Relaxed structures: Pnma SrSnO3(001) on I-42d CuInS2(110)

2 cells of SrSnO3(001) on 2 of CuInS2(110), with [010] along [1-10]; the film is strained by −2.9% and −3.8% in the plane and +2.7% along its normal. The learned potential PET-MAD placed the film on the substrate, for up to three pairs of terminations. DFT then relaxed up to 6 Å on each side of the interface, with the rest of the substrate held and the rest of the film rigid, and the same atoms of each slab alone.

The interface (24 Cu, 24 In, 84 O, 48 S, 28 Sn and 28 Sr atoms), relaxed in r2SCAN+rVV10:
236
Lattice="4.4591 6.3681 0 -9.0945 6.3681 0 0 0 56" pbc="T T F"
S 1.046 3.769 6.645
S -1.272 10.137 6.645
S -1.075 0.843 6.769
S -3.393 7.211 6.769
Cu -0.854 2.984 7.445
In -5.427 5.997 7.377
In 1.35 5.997 7.377
Cu -3.172 9.352 7.445
Cu -4.719 3.312 8.627
Cu 2.058 3.312 8.627
S -2.435 3.916 8.714
S -4.753 10.284 8.714
In -9.027 6.399 8.794
In -2.251 6.399 8.794
S -6.765 7.344 8.934
S 0.012 7.344 8.934
S -5.639 4.064 10.62
S 1.138 4.064 10.62
In -1.183 3.179 10.729
Cu -5.688 6.367 10.729
Cu 1.089 6.367 10.729
In -3.501 9.547 10.729
S -3.504 7.072 10.854
S 3.273 7.072 10.854
S -6.908 7.072 12.566
S -0.131 7.072 12.566
Cu 0 0 12.678
In -4.547 3.184 12.678
In 2.229 3.184 12.678
Cu -2.318 6.368 12.678
S -2.231 4.072 12.791
S -4.549 10.441 12.791
S -1.072 0.888 14.509
S -3.39 7.256 14.509
Cu -1.159 3.184 14.622
In -5.706 6.368 14.622
In 1.071 6.368 14.622
Cu -3.477 9.552 14.622
S 1.028 3.888 14.735
S -1.29 10.256 14.735
S -2.36 3.888 16.453
S -4.678 10.256 16.453
In 0 0 16.566
Cu -4.547 3.184 16.566
Cu 2.23 3.184 16.566
In -2.318 6.368 16.566
S -6.778 7.256 16.678
S -0.001 7.257 16.678
S -5.619 4.072 18.396
S 1.157 4.073 18.396
In -1.159 3.184 18.509
Cu -5.706 6.368 18.509
Cu 1.071 6.368 18.509
In -3.477 9.552 18.509
S -3.519 7.072 18.622
S 3.257 7.072 18.622
S -6.908 7.072 20.34
S -0.131 7.072 20.34
Cu 0 0 20.452
In -4.547 3.184 20.452
In 2.23 3.184 20.452
Cu -2.318 6.368 20.452
S -2.231 4.072 20.565
S -4.549 10.441 20.565
S -1.072 0.888 22.283
S -3.39 7.256 22.283
Cu -1.159 3.184 22.396
In -5.706 6.368 22.396
In 1.071 6.368 22.396
Cu -3.477 9.552 22.396
S 1.028 3.888 22.509
S -1.29 10.256 22.509
S -2.393 3.876 24.192
S -4.677 10.242 24.217
In -2.295 6.352 24.322
Cu -6.84 9.532 24.31
In -4.631 12.715 24.342
Cu -4.576 3.204 24.361
S -6.785 7.263 24.461
S 0.003 7.289 24.454
S 1.128 4.144 26.05
S -5.686 4.154 26.139
In -1.118 3.154 26.19
Cu 1.056 6.415 26.317
In -3.467 9.492 26.261
Cu -5.797 6.427 26.376
S -3.556 7.036 26.361
S 3.287 7.057 26.437
Cu -1.905 6.223 27.607
Cu -8.654 6.261 27.829
S -2.233 4.076 28.177
S -0.004 7.144 28.224
S -4.635 10.412 28.221
In -4.741 3.332 28.255
In 1.887 3.472 28.281
S -6.714 7.328 28.285
O -4.616 5.406 29.529
O -2.157 8.969 29.504
O 0.265 2.764 29.573
O 2.04 5.203 29.58
Sr -2.013 1.46 30.014
O -4.034 2.899 30.281
Sr -6.852 4.88 30.277
O -9.039 6.382 30.287
Sr -4.327 7.838 30.305
Sr -0.076 4.862 30.702
Sn -7.818 7.924 30.806
Sn -1.014 7.966 30.792
Sn -3.344 4.684 30.852
Sn -5.607 11.101 30.857
O -2.169 6.317 30.986
O -6.289 9.221 31.042
O -2.001 3.549 31.861
O -6.692 6.657 31.948
O 0.503 7.123 31.866
O -4.012 10.467 31.935
O 0.315 2.017 32.497
O -4.288 5.105 32.533
O 2.739 5.475 32.53
O -1.75 8.734 32.481
O -4.347 7.853 33.061
O 0.132 4.718 33.178
Sn -0.968 3.111 33.614
Sn -5.516 6.303 33.609
Sn 1.26 6.302 33.621
Sn -3.282 9.478 33.597
Sr -4.251 3.022 33.738
Sr -8.783 6.228 33.687
Sr -2.23 6.373 33.672
Sr -6.758 9.537 33.678
O -2.14 1.564 34.072
O -6.689 4.745 34.105
O -2.071 4.226 34.944
O -0.16 6.955 34.95
O -6.594 7.423 34.954
O -4.707 10.108 34.95
O 0.204 2.659 35.259
O 2.094 5.349 35.254
O -4.343 5.843 35.259
O -2.453 8.533 35.254
O -4.415 3.156 36.12
O -8.962 6.34 36.12
Sr -2.008 1.47 36.576
Sr -6.556 4.654 36.576
Sn -3.253 4.714 36.574
Sr 0.05 4.777 36.572
Sn -7.8 7.898 36.574
Sn -1.024 7.899 36.574
Sr -4.498 7.961 36.572
Sn -5.571 11.083 36.574
O -2.091 6.274 37.027
O -6.638 9.457 37.027
O -2.162 3.585 37.888
O -6.709 6.769 37.888
O 0.406 7.262 37.893
O -4.142 10.446 37.893
O 0.111 1.995 38.193
O -4.436 5.179 38.193
O 2.679 5.672 38.188
O -1.869 8.856 38.188
O 0.183 4.681 39.055
O -4.364 7.865 39.055
Sr -4.282 3.061 39.506
Sn -0.979 3.123 39.51
Sr -8.83 6.245 39.506
Sn -5.526 6.306 39.51
Sn 1.25 6.306 39.51
Sr -2.224 6.369 39.512
Sn -3.297 9.491 39.51
Sr -6.772 9.553 39.512
O -2.143 1.565 39.962
O -6.69 4.749 39.962
O -2.069 4.251 40.824
O -0.18 6.944 40.828
O -6.617 7.435 40.824
O -4.727 10.128 40.828
O 0.204 2.659 41.13
O 2.094 5.349 41.124
O -4.343 5.843 41.13
O -2.453 8.533 41.124
O -4.415 3.156 41.99
O -8.962 6.34 41.99
Sr -2.008 1.47 42.446
Sr -6.556 4.654 42.446
Sn -3.253 4.714 42.444
Sr 0.05 4.777 42.442
Sn -7.8 7.898 42.444
Sn -1.024 7.899 42.444
Sr -4.498 7.961 42.442
Sn -5.571 11.083 42.444
O -2.091 6.274 42.897
O -6.638 9.457 42.897
O -2.162 3.585 43.758
O -6.709 6.769 43.758
O 0.406 7.262 43.764
O -4.142 10.446 43.764
O 0.111 1.995 44.063
O -4.436 5.179 44.063
O 2.679 5.672 44.059
O -1.869 8.856 44.059
O 0.198 4.671 44.914
O -4.35 7.855 44.914
Sr -2.263 6.394 45.306
Sr -6.81 9.579 45.306
Sr -4.304 3.075 45.394
Sn -0.978 3.126 45.392
Sr -8.851 6.259 45.394
Sn -5.525 6.31 45.392
Sn 1.247 6.304 45.394
Sn -3.301 9.488 45.394
O -2.151 1.57 45.863
O -6.698 4.754 45.863
O -2.203 4.287 46.518
O -0.263 7.053 46.522
O -6.75 7.471 46.518
O -4.81 10.237 46.522
O 0.154 2.693 47.088
O 2.045 5.385 47.085
O -4.393 5.877 47.088
O -2.502 8.569 47.085
O -0.083 0.123 48.15
O -4.63 3.307 48.15
Sn -3.135 4.723 48.242
Sn -0.989 7.787 48.244
Sn -7.683 7.907 48.242
Sn -5.536 10.971 48.244
Sr -2.107 1.542 48.359
Sr -6.654 4.726 48.359
Sr 0.122 4.726 48.696
Sr -4.425 7.91 48.696
O 2.123 3.325 48.951
O -2.424 6.509 48.951
O -1.931 3.685 49.364
O -6.478 6.869 49.364
O 0.399 7.01 49.366
O -4.148 10.194 49.366

The strained slab of Pnma SrSnO3(001) alone (84 O, 28 Sn and 28 Sr atoms), relaxed in r2SCAN+rVV10:
140
Lattice="4.4591 6.3681 0 -9.0945 6.3681 0 0 0 33.6" pbc="T T F"
O -0.045 2.589 6.948
O 2.079 5.622 6.946
O -4.592 5.773 6.948
O -2.468 8.806 6.946
O -4.13 2.964 7.381
O -8.677 6.148 7.381
Sr -2.107 1.548 7.588
Sr -6.654 4.732 7.587
Sr 0.117 4.736 7.936
Sr -4.43 7.92 7.936
Sn -3.397 4.738 8.073
Sn -7.945 7.922 8.073
Sn -1.087 8.038 8.072
Sn -5.634 11.222 8.072
O -1.915 6.159 8.175
O -6.462 9.343 8.175
O -2.141 3.583 9.219
O -6.688 6.767 9.219
O 0.427 7.252 9.219
O -4.12 10.436 9.219
O 0.217 1.985 9.794
O -4.33 5.169 9.794
O 2.737 5.585 9.791
O -1.811 8.769 9.791
O 0.168 4.7 10.441
O -4.379 7.884 10.441
Sn -1.007 3.146 10.913
Sn -5.555 6.33 10.913
Sn 1.227 6.336 10.912
Sr -2.23 6.38 10.917
Sn -3.321 9.52 10.912
Sr -6.777 9.564 10.917
Sr -4.27 3.062 11.003
Sr -8.817 6.246 11.003
O -2.188 1.604 11.391
O -6.735 4.788 11.391
O -2.087 4.277 12.243
O -0.203 6.963 12.246
O -6.635 7.461 12.243
O -4.75 10.147 12.246
O 2.061 5.381 12.547
O -2.486 8.565 12.547
O 0.171 2.69 12.553
O -4.376 5.874 12.553
O -4.448 3.187 13.413
O -8.995 6.371 13.413
Sr -2.041 1.501 13.869
Sr -6.588 4.685 13.869
Sn -3.285 4.745 13.868
Sr 0.017 4.808 13.866
Sn -7.832 7.929 13.868
Sn -1.056 7.93 13.868
Sr -4.53 7.992 13.866
Sn -5.603 11.114 13.868
O -2.124 6.305 14.321
O -6.671 9.489 14.321
O -2.195 3.616 15.182
O -6.742 6.8 15.182
O 0.373 7.293 15.187
O -4.174 10.477 15.187
O 0.078 2.026 15.487
O -4.469 5.21 15.487
O 2.646 5.703 15.482
O -1.901 8.887 15.482
O 0.151 4.712 16.349
O -4.397 7.896 16.349
Sr -4.315 3.092 16.8
Sn -1.012 3.154 16.803
Sr -8.862 6.276 16.8
Sn -5.559 6.338 16.803
Sn 1.217 6.338 16.803
Sr -2.257 6.4 16.806
Sn -3.33 9.522 16.803
Sr -6.804 9.584 16.806
O -2.176 1.596 17.255
O -6.723 4.78 17.255
O -2.102 4.282 18.117
O -0.213 6.975 18.121
O -6.649 7.466 18.117
O -4.76 10.159 18.121
O 0.171 2.69 18.423
O 2.061 5.381 18.418
O -4.376 5.874 18.423
O -2.486 8.565 18.418
O -4.448 3.187 19.284
O -8.995 6.371 19.284
Sr -2.041 1.501 19.739
Sr -6.588 4.685 19.739
Sn -3.285 4.745 19.738
Sr 0.017 4.808 19.736
Sn -7.832 7.929 19.738
Sn -1.056 7.93 19.738
Sr -4.53 7.992 19.736
Sn -5.603 11.114 19.738
O -2.124 6.305 20.191
O -6.671 9.489 20.191
O -2.195 3.616 21.052
O -6.742 6.8 21.052
O 0.373 7.293 21.057
O -4.174 10.477 21.057
O 0.078 2.026 21.357
O -4.469 5.21 21.357
O 2.646 5.703 21.352
O -1.901 8.887 21.352
O 0.165 4.702 22.208
O -4.382 7.886 22.208
Sr 2.252 3.242 22.599
Sr -2.295 6.426 22.599
Sr -4.337 3.106 22.687
Sn -1.01 3.157 22.686
Sr -8.884 6.29 22.687
Sn -5.558 6.341 22.686
Sn 1.214 6.335 22.687
Sn -3.333 9.519 22.687
O -2.183 1.601 23.157
O -6.731 4.785 23.157
O -2.236 4.318 23.811
O -0.295 7.084 23.816
O -6.783 7.502 23.811
O -4.842 10.268 23.816
O 0.121 2.724 24.382
O 2.012 5.416 24.378
O -4.426 5.908 24.382
O -2.535 8.6 24.378
O -0.116 0.154 25.443
O -4.663 3.338 25.443
Sn -3.168 4.754 25.535
Sn -1.021 7.818 25.537
Sn -7.715 7.938 25.535
Sn -5.569 11.002 25.537
Sr -2.14 1.574 25.652
Sr -6.687 4.758 25.652
Sr 0.09 4.757 25.989
Sr -4.458 7.941 25.989
O 2.09 3.356 26.244
O -2.457 6.54 26.244
O -1.964 3.716 26.658
O -6.511 6.9 26.658
O 0.367 7.041 26.659
O -4.181 10.225 26.659

The interface (24 Cu, 24 In, 84 O, 48 S, 28 Sn and 28 Sr atoms), relaxed in r2SCAN+rVV10:
236
Lattice="4.4591 6.3681 0 -9.0945 6.3681 0 0 0 57.6" pbc="T T F"
S 1.046 3.769 7.107
S -1.272 10.137 7.107
S -1.075 0.843 7.231
S -3.393 7.211 7.231
In -5.427 5.997 7.839
In 1.35 5.997 7.839
Cu -0.854 2.984 7.907
Cu -3.172 9.352 7.907
Cu -4.719 3.312 9.089
Cu 2.058 3.312 9.089
S -2.435 3.916 9.176
S -4.753 10.284 9.176
In -9.027 6.399 9.256
In -2.251 6.399 9.256
S -6.765 7.344 9.396
S 0.012 7.344 9.396
S -5.639 4.064 11.081
S 1.138 4.064 11.081
In -1.183 3.179 11.191
Cu -5.688 6.367 11.191
Cu 1.089 6.367 11.191
In -3.501 9.547 11.191
S -3.504 7.072 11.316
S 3.273 7.072 11.316
S -6.908 7.072 13.027
S -0.131 7.072 13.027
Cu 0 0 13.14
In -4.547 3.184 13.14
In 2.229 3.184 13.14
Cu -2.318 6.368 13.14
S -2.231 4.072 13.253
S -4.549 10.441 13.253
S -1.072 0.888 14.971
S -3.39 7.256 14.971
Cu -1.159 3.184 15.084
In -5.706 6.368 15.084
In 1.071 6.368 15.084
Cu -3.477 9.552 15.084
S 1.028 3.888 15.197
S -1.29 10.256 15.197
S -2.36 3.888 16.914
S -4.678 10.256 16.914
In 0 0 17.027
Cu -4.547 3.184 17.027
Cu 2.23 3.184 17.027
In -2.318 6.368 17.027
S -6.778 7.256 17.14
S -0.001 7.257 17.14
S -5.619 4.072 18.858
S 1.157 4.073 18.858
In -1.159 3.184 18.971
Cu -5.706 6.368 18.971
Cu 1.071 6.368 18.971
In -3.477 9.552 18.971
S -3.519 7.072 19.084
S 3.257 7.072 19.084
S -6.908 7.072 20.801
S -0.131 7.072 20.801
Cu 0 0 20.914
In -4.547 3.184 20.914
In 2.23 3.184 20.914
Cu -2.318 6.368 20.914
S -2.231 4.072 21.027
S -4.549 10.441 21.027
S -1.072 0.888 22.745
S -3.39 7.256 22.745
Cu -1.159 3.184 22.858
In -5.706 6.368 22.858
In 1.071 6.368 22.858
Cu -3.477 9.552 22.858
S 1.028 3.888 22.971
S -1.29 10.256 22.971
S -4.699 10.274 24.639
S -2.338 3.873 24.705
Cu -0.039 9.477 24.743
Cu 2.205 3.222 24.836
In -2.322 6.344 24.781
In 4.411 6.383 24.851
S -0.002 7.197 24.945
S -6.816 7.28 24.898
S -5.573 4.056 26.539
In -3.429 9.559 26.647
Cu -5.785 6.34 26.706
In -1.057 3.226 26.752
S 1.246 4.009 26.76
S -3.594 7.078 26.812
S 3.095 7.146 26.835
Cu 0.946 6.286 26.887
Cu -2.048 6.27 28.183
Cu -0.07 0.128 28.508
In -4.478 3.16 28.536
S -4.63 10.568 28.491
S -6.942 6.655 28.621
In -6.603 9.079 28.647
S -2.171 4.11 28.832
S -0.097 7.095 28.76
O 1.464 3.461 30.37
O -0.433 0.44 30.509
O -5.473 8.462 30.526
O -4.805 3.65 30.555
O -2.792 9.096 31.189
O 1.408 6.151 31.375
Sr -5.369 10.811 31.358
Sr -7.481 7.589 31.545
Sr -0.712 7.703 31.641
Sn 0.491 4.44 31.728
Sn 2.729 7.578 31.749
Sn -1.813 10.758 31.702
Sr -2.935 4.492 31.815
Sn -4.18 7.795 31.769
O -0.894 3.022 32.033
O -5.14 6.033 32.069
O -3.349 11.514 32.823
O 1.243 8.405 32.937
O -0.689 5.546 32.974
O -2.842 7.109 33.175
O -5.002 8.842 33.245
O 1.609 3.949 33.337
O -1.043 9.947 33.403
O 3.5 6.832 33.453
O -7.45 7.641 34.124
O -2.997 4.517 34.234
Sr -0.573 2.808 34.618
Sn -4.047 2.877 34.642
Sr -5.132 6.026 34.626
Sn -8.583 6.056 34.596
Sn -1.812 6.055 34.629
Sr 1.497 6.088 34.643
Sn -6.355 9.247 34.653
Sr -3.036 9.293 34.666
O -0.65 7.609 35.063
O -5.228 10.847 35.108
O -2.617 2.234 35.94
O -0.724 4.936 35.943
O -7.155 5.396 35.908
O -5.306 8.118 36.004
O -0.335 0.649 36.248
O 1.547 3.345 36.243
O -4.883 3.833 36.248
O -3 6.529 36.243
O 1.623 6.031 37.109
O -2.924 9.215 37.109
Sn -1.769 1.288 37.563
Sr -2.839 4.413 37.561
Sn -6.316 4.472 37.563
Sn 0.462 4.472 37.563
Sr -7.386 7.597 37.561
Sn -4.086 7.656 37.563
Sr -0.784 7.716 37.564
Sr -5.331 10.9 37.564
O -0.701 2.913 38.016
O -5.248 6.097 38.016
O -0.626 5.597 38.882
O 1.256 8.295 38.877
O -5.173 8.781 38.882
O -3.291 11.479 38.877
O 1.65 4.005 39.177
O 3.532 6.703 39.182
O -2.898 7.189 39.177
O -1.016 9.887 39.182
O -2.975 4.505 40.044
O -7.522 7.689 40.044
Sr -0.566 2.82 40.501
Sn -4.042 2.88 40.499
Sr -5.113 6.004 40.501
Sn -8.589 6.064 40.499
Sn -1.812 6.064 40.498
Sr 1.489 6.123 40.495
Sn -6.36 9.248 40.498
Sr -3.059 9.307 40.495
O -0.648 7.622 40.95
O -5.196 10.806 40.95
O -2.608 2.241 41.813
O -0.725 4.938 41.816
O -7.156 5.426 41.813
O -5.272 8.122 41.816
O -0.335 0.649 42.118
O 1.547 3.345 42.113
O -4.883 3.833 42.118
O -3 6.529 42.113
O 1.623 6.031 42.979
O -2.924 9.215 42.979
Sn -1.769 1.288 43.433
Sr -2.839 4.413 43.431
Sn -6.316 4.472 43.433
Sn 0.462 4.472 43.433
Sr -7.386 7.597 43.431
Sn -4.086 7.656 43.433
Sr -0.784 7.716 43.435
Sr -5.331 10.9 43.435
O -0.701 2.913 43.886
O -5.248 6.097 43.886
O 1.256 8.295 44.747
O -3.291 11.479 44.747
O -0.626 5.597 44.752
O -5.173 8.781 44.752
O 1.65 4.005 45.047
O -2.898 7.189 45.047
O 3.532 6.703 45.052
O -1.016 9.887 45.052
O -2.914 4.457 45.888
O -7.462 7.641 45.888
Sr -0.597 2.887 46.305
Sr -5.144 6.071 46.305
Sn -4.057 2.902 46.384
Sn -8.605 6.086 46.384
Sn -1.809 6.051 46.378
Sr 1.502 6.116 46.382
Sn -6.356 9.235 46.378
Sr -3.046 9.3 46.382
O -0.704 7.66 46.838
O -5.251 10.844 46.838
O -2.562 2.125 47.483
O -7.11 5.309 47.483
O 1.34 3.308 47.716
O -3.207 6.492 47.716
O -0.8 5.061 47.953
O -5.347 8.245 47.953
O -0.301 0.62 48.174
O -4.848 3.804 48.174
O 1.621 6.045 48.991
O -2.926 9.229 48.991
Sn -1.864 1.455 49.234
Sn -6.411 4.639 49.234
Sn 0.653 4.301 49.276
Sn -3.894 7.485 49.276
Sr -0.67 7.668 49.323
Sr -5.218 10.852 49.323
Sr -2.85 4.491 49.635
Sr -7.397 7.675 49.635
O -0.702 2.973 49.89
O -5.249 6.157 49.89
O 1.207 8.547 50.401
O -3.34 11.731 50.401
O 2.026 3.562 50.476
O -2.521 6.746 50.476

The strained slab of Pnma SrSnO3(001) alone (84 O, 28 Sn and 28 Sr atoms), relaxed in r2SCAN+rVV10:
140
Lattice="4.4591 6.3681 0 -9.0945 6.3681 0 0 0 33.6" pbc="T T F"
O -1.049 5.35 6.849
O -5.595 8.532 6.848
O -0.253 0.375 6.882
O -4.801 3.562 6.88
O 1.629 5.987 7.421
O -2.918 9.171 7.422
Sr -0.716 7.627 7.613
Sr -5.263 10.808 7.615
Sr -2.918 4.444 7.969
Sn 0.327 4.606 8.023
Sn 2.824 7.474 8.044
Sr -7.465 7.629 7.969
Sn -4.22 7.789 8.023
Sn -1.724 10.659 8.045
O -0.653 2.864 8.285
O -5.201 6.048 8.288
O 1.256 8.298 9.123
O -3.292 11.482 9.124
O 1.838 3.812 9.249
O -2.709 6.997 9.251
O -0.358 5.42 9.685
O -4.905 8.608 9.683
O 3.512 6.791 9.787
O -1.035 9.974 9.787
O -2.931 4.46 10.46
O -7.477 7.644 10.46
Sn -4.014 2.836 10.895
Sr -0.567 2.83 10.903
Sn -8.562 6.02 10.895
Sr -5.114 6.013 10.905
Sn -1.792 6.038 10.915
Sn -6.339 9.222 10.915
Sr 1.572 6.05 10.989
Sr -2.975 9.234 10.989
O -0.697 7.639 11.374
O -5.246 10.824 11.374
O -2.6 2.178 12.191
O -7.147 5.362 12.191
O -0.784 4.922 12.332
O -5.331 8.106 12.331
O -0.325 0.625 12.537
O 1.557 3.321 12.531
O -4.872 3.809 12.537
O -2.99 6.505 12.531
O 1.634 6.007 13.397
O -2.914 9.191 13.397
Sr -2.829 4.388 13.849
Sr -7.376 7.572 13.849
Sn -1.759 1.264 13.851
Sn -6.306 4.448 13.851
Sn 0.472 4.448 13.852
Sn -4.075 7.632 13.852
Sr -0.774 7.691 13.853
Sr -5.321 10.876 13.853
O -0.691 2.889 14.305
O -5.238 6.073 14.305
O -0.616 5.573 15.171
O 1.266 8.271 15.165
O -5.163 8.757 15.171
O -3.281 11.455 15.165
O 1.66 3.981 15.466
O 3.542 6.679 15.47
O -2.887 7.165 15.466
O -1.005 9.863 15.47
O -2.965 4.481 16.332
O -7.512 7.665 16.332
Sr -0.555 2.796 16.789
Sn -4.032 2.856 16.787
Sn -8.579 6.04 16.787
Sr -5.103 5.98 16.789
Sn -1.802 6.039 16.787
Sr 1.499 6.099 16.784
Sn -6.349 9.223 16.787
Sr -3.048 9.283 16.784
O -0.638 7.597 17.239
O -5.186 10.781 17.239
O -2.598 2.217 18.101
O -0.714 4.914 18.105
O -7.146 5.401 18.101
O -5.262 8.098 18.105
O -0.325 0.625 18.407
O 1.557 3.321 18.401
O -4.872 3.809 18.407
O -2.99 6.505 18.401
O 1.634 6.007 19.267
O -2.914 9.191 19.267
Sn -1.759 1.264 19.721
Sn -6.306 4.448 19.721
Sr -2.829 4.388 19.72
Sn 0.472 4.448 19.722
Sr -7.376 7.572 19.72
Sn -4.075 7.632 19.722
Sr -0.774 7.691 19.723
Sr -5.321 10.876 19.723
O -0.691 2.889 20.175
O -5.238 6.073 20.175
O -0.616 5.573 21.041
O 1.266 8.271 21.036
O -5.163 8.757 21.041
O -3.281 11.455 21.036
O 1.66 3.981 21.336
O 3.542 6.679 21.341
O -2.887 7.165 21.336
O -1.005 9.863 21.341
O -2.904 4.433 22.177
O -7.451 7.617 22.177
Sr -0.587 2.863 22.594
Sr -5.134 6.047 22.594
Sn -4.047 2.878 22.672
Sn -1.799 6.027 22.667
Sn -8.594 6.062 22.672
Sr 1.512 6.092 22.671
Sn -6.346 9.211 22.667
Sr -3.035 9.276 22.671
O -0.694 7.635 23.126
O -5.241 10.819 23.126
O -2.552 2.101 23.771
O -7.099 5.285 23.771
O 1.35 3.284 24.004
O -3.197 6.468 24.004
O -0.79 5.036 24.242
O -5.337 8.22 24.242
O -0.291 0.596 24.463
O -4.838 3.78 24.463
O 1.632 6.021 25.28
O -2.916 9.205 25.28
Sn -1.854 1.431 25.522
Sn -6.401 4.615 25.522
Sn 0.663 4.276 25.564
Sn -3.884 7.46 25.564
Sr -0.66 7.644 25.612
Sr -5.207 10.828 25.612
Sr -2.839 4.467 25.923
Sr -7.387 7.651 25.923
O -0.692 2.949 26.178
O -5.239 6.133 26.178
O 1.218 8.523 26.69
O -3.33 11.707 26.69
O 2.036 3.538 26.765
O -2.511 6.722 26.765
